Relaxed structures from a DFT study of these cases:
- the reaction Mo(CO)6 → MoC6O6(NH2)* (in which the surface's Si-N bond parts, with what it took from the surface in brackets) at a full inhibitor layer of butanal (bound by butanal → C4H8O*; 0.9 per nm²) on amorphous Si3N4 with 4.3 NH2 and 4.3 NH per nm²
- the reaction [C4H8O]* + Mo(CO)6 → [C4H8O]Mo(CO)5* + CO at a full inhibitor layer of butanal (bound by butanal → C4H8O*; 0.9 per nm²) on amorphous Si3N4 with 4.3 NH2 and 4.3 NH per nm²
- Mo(CO)6 adsorbed on a full inhibitor layer of butanal (bound by butanal → C4H8O*; 0.9 per nm²) on amorphous Si3N4 with 4.3 NH2 and 4.3 NH per nm²
- the reaction Mo(CO)6 → Mo(CO)5* + CO at a full inhibitor layer of butanal (bound by butanal → C4H8O*; 0.9 per nm²) on amorphous Si3N4 with 4.3 NH2 and 4.3 NH per nm²

They can include metastable forms and reference structures, such as a clean host or a free molecule. Learned potentials proposed many of the starting structures, and made any amorphous part.

A slab (C10H36MoN46O7Si31), relaxed in r2SCAN+rVV10 with the first 39 atoms held:
131
Lattice="10.7284 0 0 0.5929 10.8538 0 0 0 27.5" pbc="T T F"
H 2.188 4.547 6
H 5.754 2.33 6.18
H 10.494 4.261 6.169
H 3.997 7.335 6.398
H 6.981 8.052 6.417
H 3.483 2.948 6.589
H 6.258 10.457 6.727
H 5.228 4.859 6.786
Si 1.007 4.577 6.898
H 1.956 8.568 7.009
H 10.335 1.802 7.178
N 3.734 6.919 7.282
Si 5.192 1.868 7.478
N 3.711 2.662 7.536
N 8.811 6.255 7.483
H 2.967 10.382 7.474
N 5.474 0.144 7.553
H 8.732 0.884 7.605
H 11.187 8.916 7.608
N 0.959 6.191 7.706
Si 7.428 7.49 7.714
N 8.138 0.096 7.828
Si 4.791 5.75 7.882
Si 2.231 7.385 7.867
N 10.335 8.554 8.019
N 1.193 3.546 8.275
Si 10.277 6.88 8.401
N 3.258 10.443 8.433
Si 10.619 2.415 8.501
N 6.178 6.616 8.522
Si 6.697 0.455 8.707
N 6.376 2.136 8.839
Si 2.889 3.427 8.774
Si 9.291 9.658 8.783
Si 8.696 4.95 8.914
N 7.897 8.588 8.904
N 9.094 3.269 8.985
N 3.942 4.813 9.137
N 2.371 7.853 9.543
Si 2.234 0.798 9.607
N 0.526 1.128 9.593
Si 3.461 9.265 9.638
Si 7.493 3.034 9.836
N 9.788 5.997 9.793
N 7.272 4.749 9.893
N 4.978 8.671 9.948
N 3.065 2.264 9.996
Si 6.622 8.945 9.991
Si 6.383 6.191 10.203
N 7.135 10.544 10.32
N 9.731 10.474 10.319
Si 3.883 5.087 10.818
N 3.337 10.556 10.813
Si 10.563 0.232 11.015
Si 1.998 7.106 11.141
N 6.854 7.643 11.148
N 4.974 6.268 11.201
N 2.286 5.366 11.309
N 7.758 2.487 11.472
Si 10.05 5.789 11.45
Si 8.456 10.288 11.453
Si 3.615 2.454 11.626
Si 4.828 7.957 11.584
N 4.602 3.801 11.651
N 10.514 4.15 11.785
N 0.418 7.078 11.825
N 4.749 1.264 12.14
N 3.129 8.05 12.081
N 0.884 9.701 12.073
N 8.892 8.786 12.153
Si 4.347 10.728 12.244
N 10.482 1.412 12.279
Si 9.449 2.817 12.284
Si 1.419 4.269 12.414
Si 6.443 1.699 12.472
N 8.696 6.045 12.475
Si 7.853 7.508 12.538
N 2.211 2.726 12.613
H 4.769 4.142 12.594
Si 10.506 8.495 12.583
N 5.246 9.313 12.643
N 7.303 0.272 12.833
H 6.688 4.537 12.822
H 6.204 9.603 12.819
Si 2.305 9.324 13
H 8.627 5.37 13.232
N 2.401 0.047 13.315
Si 1.269 1.396 13.291
N 6.325 4.668 13.762
H 8.198 10.847 13.756
N 9.071 3.311 13.887
O 6.3 2.457 13.96
N 1.246 4.862 14.022
N 7.004 7.482 14.04
H 6.35 5.633 14.107
H 0.844 5.781 14.16
H 6.263 8.147 14.221
O 10.327 8.327 14.222
H 9.848 3.777 14.348
H 8.558 2.725 14.527
H 2.276 7.555 14.528
N 1.928 8.502 14.453
C 6.173 3.633 14.565
H 1.991 4.699 14.684
H 7.632 7.445 14.838
N 0.743 1.474 14.897
C 0.675 8.708 15.113
H 10.678 2.013 15.196
H 0.555 9.78 15.31
H 1.42 1.329 15.631
O 3.699 6.019 16.02
H 0.711 6.858 16.176
C 4.467 5.219 16.33
C 0.555 7.922 16.399
O 3.545 1.546 16.505
C 4.359 2.349 16.587
Mo 5.829 3.765 16.73
O 7.981 1.418 16.782
C 7.202 2.26 16.842
C 7.328 5.142 16.785
O 8.183 5.91 16.754
H 10.256 8.013 16.764
H 2.554 8.338 17.061
C 1.54 8.383 17.465
H 1.347 9.437 17.696
H 1.669 6.498 18.524
C 5.563 3.899 18.746
C 1.447 7.547 18.733
H 0.444 7.593 19.165
H 2.153 7.891 19.49
O 5.419 3.987 19.88

A slab (C10H36MoN46O7Si31), relaxed in r2SCAN+rVV10 with the first 39 atoms held:
131
Lattice="10.7284 0 0 0.5929 10.8538 0 0 0 27.5" pbc="T T F"
H 2.188 4.547 6
H 5.754 2.33 6.18
H 10.494 4.261 6.169
H 3.997 7.335 6.398
H 6.981 8.052 6.417
H 3.483 2.948 6.589
H 6.258 10.457 6.727
H 5.228 4.859 6.786
Si 1.007 4.577 6.898
H 1.956 8.568 7.009
H 10.335 1.802 7.178
N 3.734 6.919 7.282
Si 5.192 1.868 7.478
N 3.711 2.662 7.536
N 8.811 6.255 7.483
H 2.967 10.382 7.474
N 5.474 0.144 7.553
H 8.732 0.884 7.605
H 11.187 8.916 7.608
N 0.959 6.191 7.706
Si 7.428 7.49 7.714
N 8.138 0.096 7.828
Si 4.791 5.75 7.882
Si 2.231 7.385 7.867
N 10.335 8.554 8.019
N 1.193 3.546 8.275
Si 10.277 6.88 8.401
N 3.258 10.443 8.433
Si 10.619 2.415 8.501
N 6.178 6.616 8.522
Si 6.697 0.455 8.707
N 6.376 2.136 8.839
Si 2.889 3.427 8.774
Si 9.291 9.658 8.783
Si 8.696 4.95 8.914
N 7.897 8.588 8.904
N 9.094 3.269 8.985
N 3.942 4.813 9.137
N 2.371 7.853 9.543
Si 2.234 0.798 9.607
N 0.527 1.128 9.594
Si 3.461 9.265 9.638
Si 7.493 3.034 9.836
N 9.788 5.998 9.793
N 7.272 4.749 9.892
N 4.978 8.671 9.947
N 3.065 2.264 9.997
Si 6.621 8.945 9.991
Si 6.383 6.191 10.203
N 7.134 10.543 10.319
N 9.731 10.475 10.318
Si 3.884 5.086 10.819
N 3.339 10.557 10.813
Si 10.563 0.232 11.014
Si 1.999 7.105 11.141
N 6.853 7.643 11.149
N 4.974 6.268 11.201
N 2.286 5.365 11.309
Si 10.05 5.788 11.449
N 7.758 2.488 11.472
Si 8.455 10.287 11.452
Si 3.615 2.453 11.626
Si 4.829 7.957 11.584
N 4.603 3.8 11.652
N 10.513 4.149 11.78
N 0.419 7.077 11.825
N 4.749 1.264 12.142
N 3.13 8.049 12.081
N 8.893 8.785 12.149
N 0.885 9.7 12.07
Si 4.347 10.727 12.245
N 10.481 1.411 12.281
Si 9.449 2.817 12.283
Si 1.417 4.267 12.412
Si 6.444 1.699 12.473
N 8.696 6.044 12.475
Si 7.854 7.507 12.537
N 2.211 2.724 12.613
H 4.769 4.141 12.595
Si 10.506 8.495 12.58
N 5.246 9.313 12.642
N 7.3 0.269 12.833
H 6.69 4.54 12.832
H 6.203 9.603 12.82
Si 2.304 9.323 13
H 8.627 5.368 13.231
N 2.401 0.045 13.315
Si 1.269 1.395 13.292
H 7.616 0.001 13.754
N 6.325 4.667 13.772
N 9.074 3.315 13.885
O 6.306 2.455 13.962
N 1.236 4.861 14.018
N 7.005 7.484 14.04
H 6.347 5.631 14.119
H 0.829 5.778 14.149
H 6.263 8.148 14.219
O 10.325 8.332 14.219
H 9.858 3.774 14.343
H 8.565 2.727 14.528
H 2.27 7.547 14.517
N 1.926 8.497 14.451
C 6.172 3.629 14.571
H 1.982 4.71 14.682
H 7.63 7.448 14.839
N 0.747 1.472 14.9
C 0.674 8.698 15.113
H 10.68 2.003 15.207
H 0.557 9.768 15.325
H 1.421 1.31 15.632
O 3.612 5.943 16.036
H 0.71 6.833 16.149
C 4.396 5.154 16.337
O 3.617 1.432 16.449
C 0.548 7.893 16.388
C 4.397 2.266 16.552
Mo 5.802 3.744 16.734
H 10.247 7.976 16.746
O 8.096 1.534 16.799
C 7.22 5.2 16.842
C 7.26 2.321 16.853
O 8.023 6.022 16.857
H 2.54 8.32 17.068
C 1.524 8.336 17.47
H 1.314 9.378 17.736
H 1.687 6.42 18.466
C 5.497 3.83 18.747
C 1.44 7.456 18.709
H 0.432 7.465 19.132
H 2.131 7.789 19.485
O 5.324 3.884 19.879

A slab (C4H36N46OSi31), relaxed in r2SCAN+rVV10 with the first 39 atoms held:
118
Lattice="10.7284 0 0 0.5929 10.8538 0 0 0 27.5" pbc="T T F"
H 2.188 4.547 6
H 5.754 2.33 6.18
H 10.494 4.261 6.169
H 3.997 7.335 6.398
H 6.981 8.052 6.417
H 3.483 2.948 6.589
H 6.258 10.457 6.727
H 5.228 4.859 6.786
Si 1.007 4.577 6.898
H 1.956 8.568 7.009
H 10.335 1.802 7.178
N 3.734 6.919 7.282
Si 5.192 1.868 7.478
N 3.711 2.662 7.536
N 8.811 6.255 7.483
H 2.967 10.382 7.474
N 5.474 0.144 7.553
H 8.732 0.884 7.605
H 11.187 8.916 7.608
N 0.959 6.191 7.706
Si 7.428 7.49 7.714
N 8.138 0.096 7.828
Si 4.791 5.75 7.882
Si 2.231 7.385 7.867
N 10.335 8.554 8.019
N 1.193 3.546 8.275
Si 10.277 6.88 8.401
N 3.258 10.443 8.433
Si 10.619 2.415 8.501
N 6.178 6.616 8.522
Si 6.697 0.455 8.707
N 6.376 2.136 8.839
Si 2.889 3.427 8.774
Si 9.291 9.658 8.783
Si 8.696 4.95 8.914
N 7.897 8.588 8.904
N 9.094 3.269 8.985
N 3.942 4.813 9.137
N 2.371 7.853 9.543
Si 2.241 0.798 9.615
N 0.529 1.119 9.593
Si 3.468 9.265 9.633
Si 7.501 3.028 9.835
N 9.796 5.987 9.791
N 7.274 4.74 9.887
N 3.068 2.263 10.001
N 4.98 8.668 9.958
Si 6.632 8.938 10.011
Si 6.395 6.182 10.203
N 7.131 10.543 10.319
N 9.725 10.463 10.339
Si 3.892 5.095 10.821
N 3.359 10.553 10.821
Si 10.565 0.228 11.013
Si 1.967 7.096 11.124
N 6.905 7.61 11.112
N 4.984 6.275 11.213
N 2.281 5.364 11.3
N 7.813 2.46 11.45
Si 10.03 5.778 11.45
Si 8.437 10.332 11.479
Si 3.657 2.468 11.621
N 4.638 3.807 11.588
Si 4.783 7.95 11.569
N 10.51 4.148 11.804
N 0.388 7.082 11.82
N 3.095 8.018 12.072
N 0.884 9.698 12.072
N 4.77 1.285 12.194
N 8.861 8.827 12.229
Si 4.394 10.737 12.24
N 10.531 1.411 12.282
Si 9.459 2.789 12.269
Si 1.424 4.27 12.398
Si 6.481 1.773 12.527
H 5.104 4.026 12.463
N 8.683 6.039 12.474
Si 7.843 7.509 12.526
N 2.243 2.749 12.604
Si 10.489 8.507 12.581
N 5.262 9.306 12.572
N 7.421 0.387 12.878
Si 2.323 9.328 12.966
H 8.518 5.342 13.189
N 2.422 0.044 13.318
Si 1.316 1.417 13.272
H 5.786 9.171 13.43
H 7.875 10.653 13.689
N 6.226 2.884 13.807
N 9.078 3.213 13.918
N 1.244 4.865 14.023
N 7.016 7.644 14.044
H 0.782 5.761 14.13
H 7.034 3.343 14.206
O 10.378 8.318 14.235
H 9.836 3.763 14.316
H 6.351 6.919 14.287
H 2.194 7.53 14.426
H 8.894 2.421 14.523
H 5.496 2.682 14.473
N 1.976 8.519 14.454
H 2.057 4.82 14.623
H 7.678 7.743 14.806
N 0.863 1.567 14.923
C 0.718 8.767 15.09
H 0.449 2.431 15.24
H 0.61 9.854 15.215
H 1.6 1.287 15.555
H 0.698 7.005 16.299
C 0.554 8.085 16.436
H 3.414 8.461 16.553
H 10.24 8.226 16.734
H 2.944 7.016 17.453
C 2.919 8.11 17.458
C 1.48 8.612 17.533
H 1.469 9.708 17.506
H 3.495 8.448 18.322
H 1.056 8.33 18.502

A slab (C4H36N46OSi31), relaxed in r2SCAN+rVV10 with the first 39 atoms held:
118
Lattice="10.7284 0 0 0.5929 10.8538 0 0 0 27.5" pbc="T T F"
H 2.188 4.547 6
H 5.754 2.33 6.18
H 10.494 4.261 6.169
H 3.997 7.335 6.398
H 6.981 8.052 6.417
H 3.483 2.948 6.589
H 6.258 10.457 6.727
H 5.228 4.859 6.786
Si 1.007 4.577 6.898
H 1.956 8.568 7.009
H 10.335 1.802 7.178
N 3.734 6.919 7.282
Si 5.192 1.868 7.478
N 3.711 2.662 7.536
N 8.811 6.255 7.483
H 2.967 10.382 7.474
N 5.474 0.144 7.553
H 8.732 0.884 7.605
H 11.187 8.916 7.608
N 0.959 6.191 7.706
Si 7.428 7.49 7.714
N 8.138 0.096 7.828
Si 4.791 5.75 7.882
Si 2.231 7.385 7.867
N 10.335 8.554 8.019
N 1.193 3.546 8.275
Si 10.277 6.88 8.401
N 3.258 10.443 8.433
Si 10.619 2.415 8.501
N 6.178 6.616 8.522
Si 6.697 0.455 8.707
N 6.376 2.136 8.839
Si 2.889 3.427 8.774
Si 9.291 9.658 8.783
Si 8.696 4.95 8.914
N 7.897 8.588 8.904
N 9.094 3.269 8.985
N 3.942 4.813 9.137
N 2.371 7.853 9.543
Si 2.238 0.798 9.614
N 0.526 1.117 9.593
Si 3.468 9.265 9.632
Si 7.501 3.028 9.834
N 9.797 5.986 9.79
N 7.273 4.74 9.886
N 3.066 2.262 10
N 4.98 8.669 9.962
Si 6.633 8.935 10.013
Si 6.397 6.182 10.203
N 7.132 10.541 10.321
N 9.725 10.455 10.343
Si 3.893 5.098 10.821
N 3.356 10.552 10.82
Si 10.563 0.226 11.017
Si 1.963 7.097 11.123
N 6.92 7.604 11.104
N 4.985 6.278 11.215
N 2.28 5.366 11.299
N 7.813 2.461 11.449
Si 10.029 5.777 11.449
Si 8.435 10.328 11.483
Si 3.656 2.469 11.62
N 4.636 3.808 11.587
Si 4.772 7.952 11.571
N 10.509 4.148 11.801
N 11.113 7.083 11.815
N 3.088 8.017 12.077
N 0.88 9.698 12.086
N 4.769 1.285 12.19
N 8.856 8.828 12.247
Si 4.393 10.737 12.237
N 10.529 1.413 12.281
Si 9.457 2.79 12.267
Si 1.423 4.271 12.395
Si 6.479 1.773 12.524
H 5.106 4.025 12.461
N 8.682 6.035 12.472
Si 7.841 7.504 12.526
N 2.241 2.75 12.604
Si 10.486 8.503 12.587
N 5.264 9.307 12.568
N 7.418 0.388 12.878
Si 2.321 9.329 12.975
H 8.526 5.341 13.193
N 2.422 0.046 13.316
Si 1.314 1.417 13.27
H 5.762 9.16 13.439
H 7.869 10.657 13.69
N 6.224 2.886 13.803
N 9.078 3.215 13.916
N 1.244 4.866 14.02
N 7 7.623 14.038
H 0.794 5.768 14.131
H 7.033 3.345 14.201
O 10.388 8.29 14.239
H 9.838 3.761 14.314
H 6.353 6.88 14.272
H 2.209 7.535 14.434
H 8.891 2.422 14.52
H 5.496 2.682 14.471
N 1.986 8.524 14.469
H 2.051 4.802 14.625
H 7.651 7.737 14.808
N 0.859 1.561 14.921
C 0.718 8.752 15.094
H 0.434 2.417 15.244
H 0.595 9.837 15.224
H 1.593 1.278 15.555
H 0.73 6.98 16.282
C 0.584 8.058 16.435
H 10.283 8.186 16.785
H 2.582 8.455 17.101
C 1.564 8.582 17.476
H 1.415 9.661 17.591
H 1.568 6.815 18.733
C 1.408 7.892 18.823
H 11.134 8.04 19.23
H 2.123 8.273 19.554

A slab (C10H36MoN46O7Si31), relaxed in r2SCAN+rVV10 with the first 39 atoms held:
131
Lattice="10.7284 0 0 0.5929 10.8538 0 0 0 27.5" pbc="T T F"
H 2.188 4.547 6
H 5.754 2.33 6.18
H 10.494 4.261 6.169
H 3.997 7.335 6.398
H 6.981 8.052 6.417
H 3.483 2.948 6.589
H 6.258 10.457 6.727
H 5.228 4.859 6.786
Si 1.007 4.577 6.898
H 1.956 8.568 7.009
H 10.335 1.802 7.178
N 3.734 6.919 7.282
Si 5.192 1.868 7.478
N 3.711 2.662 7.536
N 8.811 6.255 7.483
H 2.967 10.382 7.474
N 5.474 0.144 7.553
H 8.732 0.884 7.605
H 11.187 8.916 7.608
N 0.959 6.191 7.706
Si 7.428 7.49 7.714
N 8.138 0.096 7.828
Si 4.791 5.75 7.882
Si 2.231 7.385 7.867
N 10.335 8.554 8.019
N 1.193 3.546 8.275
Si 10.277 6.88 8.401
N 3.258 10.443 8.433
Si 10.619 2.415 8.501
N 6.178 6.616 8.522
Si 6.697 0.455 8.707
N 6.376 2.136 8.839
Si 2.889 3.427 8.774
Si 9.291 9.658 8.783
Si 8.696 4.95 8.914
N 7.897 8.588 8.904
N 9.094 3.269 8.985
N 3.942 4.813 9.137
N 2.371 7.853 9.543
Si 2.2 0.792 9.611
N 0.483 1.091 9.591
Si 3.47 9.261 9.638
Si 7.503 3.033 9.826
N 9.802 6 9.809
N 7.274 4.74 9.879
N 3.032 2.259 10.001
N 4.99 8.694 9.996
Si 6.644 8.93 10.007
Si 6.411 6.19 10.186
N 7.139 10.531 10.342
N 9.704 10.354 10.397
Si 3.885 5.137 10.816
N 3.303 10.546 10.827
Si 10.52 0.206 11.045
N 7.023 7.584 11.028
Si 1.935 7.118 11.138
N 5.004 6.302 11.189
N 2.266 5.397 11.303
N 7.817 2.482 11.437
Si 10.021 5.802 11.482
Si 3.636 2.493 11.613
N 4.602 3.839 11.587
Si 4.783 7.959 11.606
Si 8.41 10.272 11.552
N 10.511 4.167 11.812
N 11.091 7.111 11.917
N 3.094 8.045 12.027
N 4.773 1.315 12.147
N 0.81 9.712 12.19
Si 4.402 10.771 12.203
N 10.523 1.428 12.268
Si 9.457 2.807 12.259
Si 1.421 4.29 12.413
Si 6.483 1.802 12.503
H 5.081 4.034 12.462
N 8.688 6.025 12.538
Si 7.754 7.436 12.54
N 8.789 8.808 12.516
N 2.232 2.762 12.615
N 5.297 9.349 12.552
Si 10.464 8.493 12.809
N 7.426 0.428 12.88
Si 2.335 9.373 12.892
H 8.476 5.254 13.162
N 2.444 0.069 13.304
Si 1.304 1.42 13.264
H 5.422 9.208 13.545
N 6.464 7.155 13.68
H 7.879 10.746 13.721
N 6.204 2.92 13.775
H 6.24 6.17 13.767
N 9.06 3.237 13.895
N 1.273 4.879 14.037
H 6.991 3.399 14.19
H 0.837 5.779 14.195
H 2.347 7.471 14.231
H 9.804 3.773 14.333
N 2.09 8.445 14.3
H 5.47 2.711 14.435
H 8.759 2.49 14.509
H 6.474 7.558 14.603
O 10.49 8.321 14.568
H 2.043 4.729 14.673
N 0.796 1.492 14.895
H 0.123 2.174 15.201
C 1.077 8.706 15.216
H 4.005 7.205 15.444
H 0.993 9.788 15.38
O 6.373 10.096 15.381
H 1.521 1.372 15.587
C 7.318 9.458 15.585
O 7.699 5.358 15.91
C 8.048 6.449 15.981
O 4.088 1.917 16.256
H 1.211 6.917 16.412
Mo 8.743 8.32 16.448
C 3.872 7.212 16.527
C 1.394 7.993 16.524
H 3.157 9.244 16.64
H 3.575 6.208 16.844
H 4.844 7.422 16.979
C 2.847 8.25 16.979
C 3.987 1.127 17.054
C 9.578 10.078 17.104
H 0.741 8.354 17.309
O 9.419 0.196 17.522
C 9.672 7.21 17.892
C 7.432 8.441 17.87
H 2.856 8.282 18.071
O 6.639 8.528 18.704
O 9.995 6.603 18.809

A slab (C9H36MoN46O6Si31), relaxed in r2SCAN+rVV10 with the first 39 atoms held:
129
Lattice="10.7284 0 0 0.5929 10.8538 0 0 0 27.5" pbc="T T F"
H 2.188 4.547 6
H 5.754 2.33 6.18
H 10.494 4.261 6.169
H 3.997 7.335 6.398
H 6.981 8.052 6.417
H 3.483 2.948 6.589
H 6.258 10.457 6.727
H 5.228 4.859 6.786
Si 1.007 4.577 6.898
H 1.956 8.568 7.009
H 10.335 1.802 7.178
N 3.734 6.919 7.282
Si 5.192 1.868 7.478
N 3.711 2.662 7.536
N 8.811 6.255 7.483
H 2.967 10.382 7.474
N 5.474 0.144 7.553
H 8.732 0.884 7.605
H 11.187 8.916 7.608
N 0.959 6.191 7.706
Si 7.428 7.49 7.714
N 8.138 0.096 7.828
Si 4.791 5.75 7.882
Si 2.231 7.385 7.867
N 10.335 8.554 8.019
N 1.193 3.546 8.275
Si 10.277 6.88 8.401
N 3.258 10.443 8.433
Si 10.619 2.415 8.501
N 6.178 6.616 8.522
Si 6.697 0.455 8.707
N 6.376 2.136 8.839
Si 2.889 3.427 8.774
Si 9.291 9.658 8.783
Si 8.696 4.95 8.914
N 7.897 8.588 8.904
N 9.094 3.269 8.985
N 3.942 4.813 9.137
N 2.371 7.853 9.543
Si 2.201 0.792 9.611
N 0.484 1.092 9.593
Si 3.47 9.261 9.637
Si 7.503 3.033 9.827
N 9.802 6 9.808
N 7.273 4.74 9.878
N 3.033 2.259 10.001
N 4.989 8.694 9.995
Si 6.644 8.929 10.008
Si 6.41 6.189 10.187
N 7.139 10.531 10.341
N 9.705 10.357 10.396
Si 3.885 5.136 10.816
N 3.305 10.546 10.825
Si 10.521 0.206 11.046
N 7.022 7.584 11.028
Si 1.934 7.118 11.138
N 5.003 6.302 11.19
N 2.267 5.397 11.303
N 7.816 2.483 11.44
Si 10.02 5.801 11.481
Si 8.411 10.272 11.55
Si 3.638 2.492 11.612
N 4.604 3.839 11.587
Si 4.78 7.959 11.603
N 10.511 4.166 11.812
N 11.09 7.111 11.916
N 3.093 8.045 12.029
N 4.773 1.313 12.146
N 0.81 9.711 12.188
Si 4.401 10.77 12.202
N 10.524 1.428 12.271
Si 9.458 2.806 12.262
Si 1.421 4.289 12.411
Si 6.483 1.8 12.503
H 5.078 4.035 12.465
N 8.687 6.023 12.535
Si 7.755 7.436 12.54
N 8.789 8.808 12.511
N 2.234 2.762 12.613
N 5.296 9.347 12.552
Si 10.463 8.493 12.806
N 7.428 0.427 12.88
Si 2.333 9.372 12.895
H 8.479 5.258 13.166
N 2.444 0.067 13.302
Si 1.307 1.421 13.266
H 5.421 9.204 13.544
N 6.478 7.162 13.692
H 7.883 10.743 13.72
N 6.202 2.913 13.782
H 6.251 6.179 13.79
N 9.063 3.232 13.901
N 1.27 4.879 14.035
H 6.996 3.381 14.199
H 0.83 5.777 14.188
H 2.343 7.472 14.235
H 9.808 3.771 14.334
N 2.086 8.446 14.305
H 8.78 2.477 14.513
H 5.484 2.68 14.451
H 6.501 7.575 14.611
O 10.482 8.327 14.561
H 2.044 4.74 14.669
N 0.819 1.498 14.904
H 0.174 2.2 15.226
C 1.065 8.702 15.215
H 4.049 7.34 15.448
H 0.985 9.782 15.389
O 6.346 10.143 15.395
H 1.552 1.347 15.582
C 7.285 9.499 15.599
O 7.698 5.383 15.953
C 8.027 6.479 16.028
H 1.181 6.9 16.391
C 3.862 7.244 16.518
C 1.363 7.975 16.517
Mo 8.707 8.361 16.481
H 3.565 6.212 16.726
H 3.096 9.247 16.747
H 4.807 7.42 17.037
C 2.802 8.226 17.012
C 9.556 10.122 17.107
H 0.693 8.327 17.292
O 9.413 0.242 17.503
C 7.388 8.5 17.889
C 9.625 7.283 17.953
H 2.786 8.185 18.104
O 6.589 8.605 18.716
O 9.946 6.698 18.885
